Relaxed point defects in BeCdSi2P4 (I-4)

Each is one defect in a periodic cell, named by the atoms that it adds and removes. Nearby atoms may have rearranged, and its site needn't be the most stable one. Unless it was free, the lattice is the bulk crystal's, which may come from another functional.

Si in place of one Be atom (Be5Cd6P24Si13), loosely relaxed in r2SCAN:
48
Lattice="2.6878 -8.0634 -5.2333 2.6878 8.0634 -5.2333 8.0634 -2.6878 5.2333" pbc="T T T"
Si 5.391 0.006 -10.227
Cd 5.371 -2.698 -7.861
Si 8.03 -0.022 -7.889
P 6.863 -4.131 -6.455
P 3.912 -1.233 -6.468
P 9.239 -1.219 -6.451
P 6.837 1.252 -6.477
P 3.909 4.108 -6.429
Si 5.38 0.012 -5.257
Si 5.382 -5.369 -5.233
Be 8.061 -2.671 -5.249
Si 10.603 0.128 -5.23
Be 2.698 2.688 -5.213
P 6.607 -6.867 -4.06
P 4.134 -3.897 -4.063
P 9.503 -3.88 -4.052
P 6.634 -1.464 -4.066
P 11.851 -1.317 -4.089
P 4.251 6.669 -4.1
P 4.125 1.458 -4.018
P 9.401 1.579 -4.024
P 6.741 3.803 -4.034
Cd 2.676 -5.373 -2.651
Cd 8.066 -5.383 -2.652
Si 5.401 -2.683 -2.644
Si 10.746 -2.654 -2.629
Cd 2.692 -0.054 -2.594
Cd 8.062 -0.004 -2.624
Si 5.413 2.666 -2.618
Cd 8.045 5.392 -2.586
P 9.51 -6.804 -1.188
P 6.603 -3.939 -1.232
P 4.201 -1.478 -1.205
P 9.541 -1.423 -1.193
P 1.19 1.423 -1.202
P 6.603 1.429 -1.175
P 9.566 3.96 -1.176
Be 5.388 -5.369 -0.047
Be 10.76 -5.368 -0.027
Si 2.827 -2.833 -0.009
Si 8.062 -2.693 -0.017
Be 5.383 -0.02 0.007
Si 8.062 2.689 0.033
P 9.321 -4.168 1.177
P 6.799 -1.238 1.193
P 9.294 1.196 1.216
Si 8.087 -5.364 2.619
Si 8.003 -0.009 2.631

Si in place of one Be atom (Be5Cd6P24Si13, charge +2), relaxed in HSE06:
48
Lattice="2.6878 -8.0634 -5.2333 2.6878 8.0634 -5.2333 8.0634 -2.6878 5.2333" pbc="T T T"
Cd 5.33 -2.737 -7.812
P 6.856 -4.13 -6.425
P 3.91 -1.262 -6.411
P 9.257 -1.258 -6.429
P 6.847 1.27 -6.397
P 3.886 4.121 -6.43
Si 5.401 -5.358 -5.189
Be 2.7 -2.695 -5.239
Be 8.044 -2.681 -5.217
Si 5.374 0 -5.22
Be 2.692 2.674 -5.234
P 6.63 -6.864 -4.045
P 4.122 -3.897 -4.042
P 9.497 -3.895 -4.045
P 6.618 -1.477 -4.037
P 11.973 -1.436 -3.989
P 4.126 1.486 -4.043
P 9.498 1.471 -4.039
P 6.61 3.9 -4.037
P 4.139 6.81 -3.978
Cd 2.728 -0.052 -2.676
Si 5.384 -8.005 -2.578
Cd 8.057 -5.373 -2.624
Cd 2.727 -5.348 -2.586
Si 5.383 -2.692 -2.614
Si 10.738 -2.739 -2.58
Cd 8.065 -0.018 -2.628
Si 5.373 2.683 -2.61
P 1.259 1.448 -1.262
P 9.497 3.917 -1.263
P 9.549 -6.808 -1.211
P 6.587 -3.946 -1.201
P 4.174 -1.432 -1.199
P 9.554 -1.431 -1.204
P 6.6 1.433 -1.21
Si 8.042 -8.028 -0.058
Si 2.708 -2.71 -0.051
Be 5.384 -5.356 0.009
Si 8.07 -2.694 -0.035
Be 5.386 0.003 -0.009
Si 8.029 2.666 0.037
P 9.323 -4.167 1.155
P 6.812 -1.227 1.155
P 9.316 1.194 1.184
Si 8.115 -5.389 2.573
Cd 5.336 -2.642 2.563
Si 8.015 0.002 2.577
Si 8.063 -2.688 5.229

Si in place of one Be atom (Be5Cd6P24Si13, charge +1, atomic moments summing to 0.3 μB), relaxed in HSE06:
48
Lattice="2.6878 -8.0634 -5.2333 2.6878 8.0634 -5.2333 8.0634 -2.6878 5.2333" pbc="T T T"
Si 5.375 0.002 -10.371
Cd 5.353 -2.718 -7.837
P 6.862 -4.134 -6.441
P 3.913 -1.248 -6.438
P 9.246 -1.236 -6.437
P 6.843 1.261 -6.435
P 3.897 4.118 -6.429
Be 2.697 -2.688 -5.251
Si 5.396 -5.364 -5.206
Be 8.052 -2.676 -5.237
Si 5.377 0.007 -5.238
Be 2.697 2.683 -5.227
P 6.622 -6.868 -4.05
P 4.129 -3.894 -4.053
P 6.627 -1.473 -4.055
P 9.497 -3.886 -4.047
P 11.917 -1.38 -4.043
P 4.125 1.474 -4.032
P 9.437 1.535 -4.032
P 6.682 3.845 -4.037
P 4.192 6.744 -4.042
Si 5.361 -8.045 -2.616
Cd 2.702 -5.359 -2.619
Cd 8.061 -5.378 -2.634
Si 5.393 -2.686 -2.63
Si 10.746 -2.7 -2.607
Cd 2.715 -0.054 -2.638
Cd 8.062 -0.01 -2.626
Si 5.397 2.672 -2.615
P 9.528 -6.808 -1.194
P 6.593 -3.94 -1.214
P 4.189 -1.457 -1.2
P 9.553 -1.426 -1.201
P 1.23 1.439 -1.233
P 6.601 1.429 -1.187
P 9.522 3.931 -1.223
Si 7.975 -7.979 -0.017
Be 5.385 -5.359 -0.013
Si 2.768 -2.77 -0.022
Si 8.068 -2.692 -0.028
Be 5.384 -0.01 -0.002
Si 8.043 2.674 0.042
P 9.322 -4.167 1.163
P 6.806 -1.232 1.172
P 9.306 1.189 1.203
Si 8.1 -5.378 2.593
Cd 5.343 -2.654 2.602
Si 8.004 -0.003 2.607

Si in place of one Be atom (Be5Cd6P24Si13), relaxed in HSE06:
48
Lattice="2.6878 -8.0634 -5.2333 2.6878 8.0634 -5.2333 8.0634 -2.6878 5.2333" pbc="T T T"
Si 5.385 0.004 -10.226
Cd 5.372 -2.699 -7.863
Si 8.02 -0.025 -7.895
P 6.864 -4.135 -6.455
P 3.912 -1.232 -6.466
P 9.235 -1.213 -6.452
P 6.834 1.249 -6.473
P 3.91 4.112 -6.427
Be 8.061 -2.67 -5.258
Si 5.375 0.011 -5.251
Si 5.388 -5.369 -5.223
Si 10.593 0.14 -5.229
Be 2.701 2.691 -5.216
P 6.61 -6.875 -4.058
P 4.133 -3.892 -4.065
P 9.498 -3.874 -4.055
P 6.638 -1.47 -4.073
P 11.844 -1.309 -4.096
P 4.254 6.659 -4.109
P 4.121 1.462 -4.016
P 9.392 1.589 -4.018
P 6.75 3.797 -4.026
Cd 2.676 -5.374 -2.654
Cd 8.065 -5.382 -2.652
Si 5.403 -2.683 -2.648
Si 10.75 -2.654 -2.634
Cd 2.689 -0.051 -2.589
Cd 8.06 -0.006 -2.625
Si 5.413 2.663 -2.618
Cd 8.051 5.393 -2.581
P 9.509 -6.804 -1.185
P 6.6 -3.937 -1.227
P 4.205 -1.48 -1.205
P 9.548 -1.422 -1.192
P 1.19 1.435 -1.192
P 6.604 1.43 -1.171
P 9.567 3.945 -1.174
Be 5.385 -5.369 -0.048
Be 10.759 -5.368 -0.031
Si 2.84 -2.842 -0.009
Si 8.064 -2.69 -0.019
Be 5.383 -0.02 0.003
Si 8.062 2.688 0.042
P 9.324 -4.167 1.17
P 6.797 -1.236 1.188
P 9.296 1.187 1.217
Si 8.093 -5.365 2.614
Si 7.997 -0.009 2.631
